Relaxed surfaces of SnCu5NiGe (Pm)

Miller indices refer to the conventional cell with roughly a = 4.5 Å, b = 4.3 Å, c = 5.4 Å, beta = 90.2°. A slab's termination, or an adsorbate's site, needn't be the most stable one. Unless it was free, the lattice is the bulk crystal's, which may come from another functional.

A (010) slab (10 Cu, 2 Ge, 2 Ni and 2 Sn atoms), relaxed in RPBE with the first 8 atoms held:
16
Lattice="4.6719 0 0 0.0115 5.533 0 0 0 20.7299" pbc="T T F"
Cu 3.894 1.454 9.29
Cu 1.542 2.749 9.29
Ni 3.856 4.071 9.29
Sn 1.531 5.484 9.29
Cu 3.249 0.022 11.44
Cu 0.759 1.452 11.44
Ge 3.156 2.833 11.44
Cu 0.747 4.067 11.44
Cu 0.799 1.443 7.108
Ge 3.16 2.803 7.123
Cu 0.797 4.085 7.101
Cu 3.23 0.026 7.153
Ni 3.809 4.073 13.423
Cu 3.85 1.413 13.539
Cu 1.507 2.711 13.563
Sn 1.501 5.44 13.868

A (010) slab (10 Cu, 2 Ge, 2 Ni and 2 Sn atoms), relaxed in RPBE with the first 8 atoms held:
16
Lattice="4.6719 0 0 0.0115 5.533 0 0 0 20.7299" pbc="T T F"
Cu 3.23 0.026 5.903
Cu 0.799 1.443 5.858
Ge 3.16 2.803 5.873
Cu 0.797 4.085 5.851
Cu 3.894 1.454 8.04
Cu 1.542 2.749 8.04
Ni 3.856 4.071 8.04
Sn 1.531 5.484 8.04
Cu 3.185 0.052 10.193
Cu 0.78 1.39 10.23
Ge 3.177 2.838 10.168
Cu 0.799 4.135 10.229
Ni 3.8 4.079 12.157
Cu 3.846 1.433 12.295
Cu 1.502 2.718 12.322
Sn 1.498 5.449 12.663

A (010) slab (10 Cu, 2 Ge, 2 Ni and 2 Sn atoms), relaxed in RPBE with the first 8 atoms held:
16
Lattice="4.6719 0 0 0.0115 5.533 0 0 0 20.7299" pbc="T T F"
Sn 1.501 5.44 5.612
Cu 3.85 1.413 5.941
Cu 1.507 2.711 5.916
Ni 3.809 4.073 6.057
Cu 3.249 0.022 8.04
Cu 0.759 1.452 8.04
Ge 3.156 2.833 8.04
Cu 0.747 4.067 8.04
Cu 3.888 1.466 10.173
Cu 1.551 2.74 10.185
Ni 3.849 4.045 10.17
Sn 1.524 5.473 10.228
Cu 3.237 0.021 12.333
Cu 0.789 1.439 12.384
Ge 3.148 2.79 12.356
Cu 0.777 4.072 12.393

A (010) slab with H added as an adsorbate (20 Cu, 4 Ge, 1 H, 4 Ni and 4 Sn atoms), relaxed in RPBE with the first 16 atoms held:
33
Lattice="-4.6603 5.533 0 -4.6834 -5.533 0 0 0 20.7299" pbc="T T F"
Cu -3.885 -4.09 5.858
Ge -6.195 -2.73 5.873
Cu -3.887 -1.448 5.851
Cu -6.114 0.026 5.903
Cu -1.442 0.026 5.903
Cu -3.873 1.443 5.858
Ge -6.183 2.803 5.873
Cu -3.875 4.085 5.851
Cu -5.461 -4.079 8.04
Cu -3.141 -2.784 8.04
Ni -5.499 -1.462 8.04
Sn -7.824 -0.049 8.04
Sn -3.152 -0.049 8.04
Cu -5.449 1.454 8.04
Cu -3.13 2.749 8.04
Ni -5.488 4.071 8.04
Ge -6.161 -2.687 10.105
Cu -3.923 -4.151 10.225
Cu -3.903 -1.388 10.229
Cu -6.155 0.04 10.228
Cu -1.494 0.057 10.21
Ge -6.156 2.845 10.169
Cu -3.84 4.117 10.249
Cu -3.861 1.408 10.257
Ni -5.58 -1.53 12.191
Ni -5.52 4.088 12.165
Cu -5.52 -4.135 12.329
Cu -3.14 -2.83 12.28
Cu -5.472 1.437 12.309
Cu -3.179 2.716 12.411
Sn -7.862 -0.051 12.649
Sn -3.219 -0.136 12.658
H -6.194 -2.729 13.147

A (010) slab with H added as an adsorbate (20 Cu, 4 Ge, 1 H, 4 Ni and 4 Sn atoms), relaxed in RPBE with the first 16 atoms held:
33
Lattice="-4.6603 5.533 0 -4.6834 -5.533 0 0 0 20.7299" pbc="T T F"
Cu -3.885 -4.09 5.858
Ge -6.195 -2.73 5.873
Cu -3.887 -1.448 5.851
Cu -6.114 0.026 5.903
Cu -1.442 0.026 5.903
Cu -3.873 1.443 5.858
Ge -6.183 2.803 5.873
Cu -3.875 4.085 5.851
Cu -5.461 -4.079 8.04
Cu -3.141 -2.784 8.04
Ni -5.499 -1.462 8.04
Sn -7.824 -0.049 8.04
Sn -3.152 -0.049 8.04
Cu -5.449 1.454 8.04
Cu -3.13 2.749 8.04
Ni -5.488 4.071 8.04
Cu -3.867 -4.147 10.236
Ge -6.161 -2.696 10.152
Cu -3.866 -1.393 10.233
Cu -6.152 -0.017 10.222
Cu -1.481 0.105 10.206
Cu -3.918 1.388 10.219
Ge -6.196 2.847 10.178
Cu -3.895 4.129 10.215
Ni -5.568 4.097 12.149
Ni -5.523 -1.499 12.229
Cu -5.535 1.45 12.285
Cu -3.195 2.714 12.29
Cu -5.498 -4.146 12.353
Cu -3.209 -2.806 12.413
Sn -7.84 -0.118 12.645
Sn -3.197 -0.05 12.651
H -4.923 -2.716 13.154

A (010) slab with H added as an adsorbate (20 Cu, 4 Ge, 1 H, 4 Ni and 4 Sn atoms), relaxed in RPBE with the first 16 atoms held:
33
Lattice="-4.6603 5.533 0 -4.6834 -5.533 0 0 0 20.7299" pbc="T T F"
Sn -7.854 -0.093 5.612
Sn -3.182 -0.093 5.612
Cu -5.505 -4.12 5.941
Cu -3.177 -2.822 5.916
Cu -5.493 1.413 5.941
Cu -3.165 2.711 5.916
Ni -5.546 -1.46 6.057
Ni -5.534 4.073 6.057
Cu -3.925 -4.081 8.04
Ge -6.2 -2.7 8.04
Cu -3.936 -1.466 8.04
Cu -6.095 0.022 8.04
Cu -1.423 0.022 8.04
Cu -3.913 1.452 8.04
Ge -6.188 2.833 8.04
Cu -3.925 4.067 8.04
Sn -3.167 -0.062 10.148
Cu -5.498 -4.083 10.22
Cu -3.147 -2.782 10.247
Ni -5.496 -1.469 10.18
Sn -7.845 -0.057 10.225
Cu -5.442 1.471 10.186
Cu -3.124 2.727 10.241
Ni -5.516 4.069 10.195
Cu -6.174 0.064 12.334
Cu -3.968 -4.064 12.391
Ge -6.169 -2.637 12.354
Cu -1.52 -0.057 12.408
Ge -6.158 2.721 12.35
Cu -3.919 4.048 12.402
Cu -3.9 -1.361 12.471
Cu -3.846 1.378 12.463
H -3.101 -0.003 13.262
